Relaxed structures from a DFT study of the reaction NH2(g) + H* → NH3(g) (abstraction by a radical) at a surface Si atom at a step's edge on H-covered 4H-SiC(000-1) with bilayer steps

They can include metastable forms and reference structures, such as a clean host or a free molecule. Learned potentials proposed many of the starting structures, and made any amorphous part.

A slab (C80H74NSi80, net moment 1 μB), relaxed in r2SCAN+rVV10 with the first 96 atoms held:
235
Lattice="12.2996 0 0 0 21.3035 0 0 0 22.5" pbc="T T F"
H 0 0 6
H 3.075 0 6
H 6.15 0 6
H 9.225 0 6
H 1.537 2.663 6
H 4.612 2.663 6
H 7.687 2.663 6
H 10.762 2.663 6
H 0 5.326 6
H 3.075 5.326 6
H 6.15 5.326 6
H 9.225 5.326 6
H 1.537 7.989 6
H 4.612 7.989 6
H 7.687 7.989 6
H 10.762 7.989 6
H 0 10.652 6
H 3.075 10.652 6
H 6.15 10.652 6
H 9.225 10.652 6
H 1.537 13.315 6
H 4.612 13.315 6
H 7.687 13.315 6
H 10.762 13.315 6
H 0 15.978 6
H 3.075 15.978 6
H 6.15 15.978 6
H 9.225 15.978 6
H 1.537 18.641 6
H 4.612 18.641 6
H 7.687 18.641 6
H 10.762 18.641 6
Si 0 0 7.49
Si 3.075 0 7.49
Si 6.15 0 7.49
Si 9.225 0 7.49
Si 1.537 2.663 7.49
Si 4.612 2.663 7.49
Si 7.687 2.663 7.49
Si 10.762 2.663 7.49
Si 0 5.326 7.49
Si 3.075 5.326 7.49
Si 6.15 5.326 7.49
Si 9.225 5.326 7.49
Si 1.537 7.989 7.49
Si 4.612 7.989 7.49
Si 7.687 7.989 7.49
Si 10.762 7.989 7.49
Si 0 10.652 7.49
Si 3.075 10.652 7.49
Si 6.15 10.652 7.49
Si 9.225 10.652 7.49
Si 1.537 13.315 7.49
Si 4.612 13.315 7.49
Si 7.687 13.315 7.49
Si 10.762 13.315 7.49
Si 0 15.978 7.49
Si 3.075 15.978 7.49
Si 6.15 15.978 7.49
Si 9.225 15.978 7.49
Si 1.537 18.641 7.49
Si 4.612 18.641 7.49
Si 7.687 18.641 7.49
Si 10.762 18.641 7.49
C 0 1.775 8.117
C 3.075 1.775 8.117
C 6.15 1.775 8.117
C 9.225 1.775 8.117
C 1.537 4.438 8.117
C 4.612 4.438 8.117
C 7.687 4.438 8.117
C 10.762 4.438 8.117
C 0 7.101 8.117
C 3.075 7.101 8.117
C 6.15 7.101 8.117
C 9.225 7.101 8.117
C 1.537 9.764 8.117
C 4.612 9.764 8.117
C 7.687 9.764 8.117
C 10.762 9.764 8.117
C 0 12.427 8.117
C 3.075 12.427 8.117
C 6.15 12.427 8.117
C 9.225 12.427 8.117
C 1.537 15.09 8.117
C 4.612 15.09 8.117
C 7.687 15.09 8.117
C 10.762 15.09 8.117
C 0 17.753 8.117
C 3.075 17.753 8.117
C 6.15 17.753 8.117
C 9.225 17.753 8.117
C 1.537 20.416 8.117
C 4.612 20.416 8.117
C 7.687 20.416 8.117
C 10.762 20.416 8.117
Si 0 1.779 10.002
Si 3.076 1.78 10.003
Si 6.15 1.783 10.005
Si 9.224 1.78 10.003
Si 1.538 4.44 9.999
Si 4.616 4.44 10
Si 7.684 4.441 9.999
Si 10.761 4.44 9.999
Si 0 7.102 9.999
Si 3.076 7.101 10.001
Si 6.15 7.1 9.999
Si 9.223 7.101 10
Si 1.537 9.76 9.999
Si 4.611 9.76 9.999
Si 7.688 9.76 9.999
Si 10.763 9.76 9.999
Si 0 12.422 9.998
Si 3.074 12.422 9.998
Si 6.15 12.422 9.998
Si 9.225 12.422 9.998
Si 1.537 15.089 10.008
Si 4.612 15.089 10.008
Si 7.687 15.089 10.008
Si 10.762 15.089 10.008
Si 0 17.747 10.014
Si 3.075 17.747 10.014
Si 6.15 17.747 10.014
Si 9.225 17.747 10.014
Si 1.538 20.423 9.986
Si 4.613 20.424 9.986
Si 7.687 20.424 9.986
Si 10.762 20.423 9.986
C 1.538 0.889 10.59
C 4.612 0.889 10.591
C 7.687 0.889 10.591
C 10.762 0.889 10.59
C 0 3.555 10.591
C 3.076 3.555 10.591
C 6.15 3.555 10.592
C 9.224 3.556 10.591
C 1.537 6.216 10.583
C 4.613 6.216 10.583
C 7.687 6.217 10.579
C 10.762 6.216 10.583
C 0 8.873 10.632
C 3.075 8.873 10.632
C 6.15 8.875 10.63
C 9.225 8.873 10.633
C 1.537 11.532 10.63
C 4.612 11.533 10.63
C 7.687 11.533 10.63
C 10.762 11.532 10.63
C 0 14.194 10.629
C 3.075 14.194 10.629
C 6.15 14.194 10.628
C 9.225 14.194 10.629
C 0 19.537 10.567
C 3.075 19.537 10.567
C 6.15 19.537 10.567
C 9.225 19.537 10.567
C 1.537 16.866 10.664
C 4.612 16.866 10.664
C 7.687 16.866 10.664
C 10.762 16.866 10.664
H 1.538 0.884 11.692
H 4.613 0.885 11.692
H 7.687 0.886 11.692
H 10.762 0.884 11.692
H 0 3.558 11.692
H 3.079 3.559 11.692
H 6.157 3.583 11.692
H 9.217 3.56 11.693
H 1.538 6.199 11.682
H 4.625 6.19 11.682
H 7.671 6.184 11.677
H 10.763 6.199 11.682
H 0 19.584 11.661
H 3.075 19.584 11.661
H 6.15 19.585 11.661
H 9.225 19.584 11.661
Si 0 8.867 12.512
Si 3.074 8.868 12.512
Si 6.149 8.876 12.505
Si 9.225 8.87 12.511
Si 1.537 11.516 12.52
Si 4.612 11.518 12.519
Si 7.687 11.518 12.519
Si 10.762 11.516 12.52
Si 0 14.173 12.516
Si 3.075 14.173 12.516
Si 6.15 14.173 12.516
Si 9.225 14.173 12.516
Si 1.537 16.842 12.564
Si 4.612 16.842 12.564
Si 7.687 16.842 12.564
Si 10.762 16.842 12.564
H 0 7.466 13.04
H 3.078 7.467 13.042
H 6.151 7.465 13.029
H 9.22 7.467 13.043
C 1.537 9.735 13.122
C 4.612 9.735 13.122
C 7.687 9.735 13.122
C 10.762 9.734 13.122
C 0 12.396 13.117
C 3.075 12.397 13.117
C 6.15 12.397 13.117
C 9.225 12.397 13.117
C 1.537 15.049 13.115
C 4.612 15.049 13.115
C 7.687 15.049 13.115
C 10.762 15.049 13.115
C 0 17.599 13.314
C 3.075 17.599 13.314
C 6.15 17.599 13.314
C 9.225 17.599 13.314
H 0 18.689 13.302
H 3.075 18.69 13.302
H 6.15 18.69 13.302
H 9.225 18.69 13.302
N 6.613 5.379 13.878
H 7.473 5.865 14.156
H 1.537 9.738 14.221
H 4.614 9.74 14.221
H 7.685 9.741 14.221
H 10.762 9.738 14.221
H 0 12.405 14.218
H 3.075 12.405 14.218
H 6.15 12.406 14.218
H 9.224 12.405 14.218
H 1.537 15.038 14.216
H 4.612 15.038 14.216
H 7.687 15.038 14.216
H 10.762 15.038 14.216
H 0 17.298 14.37
H 3.075 17.298 14.37
H 6.15 17.298 14.37
H 9.225 17.298 14.37
H 5.932 5.707 14.572
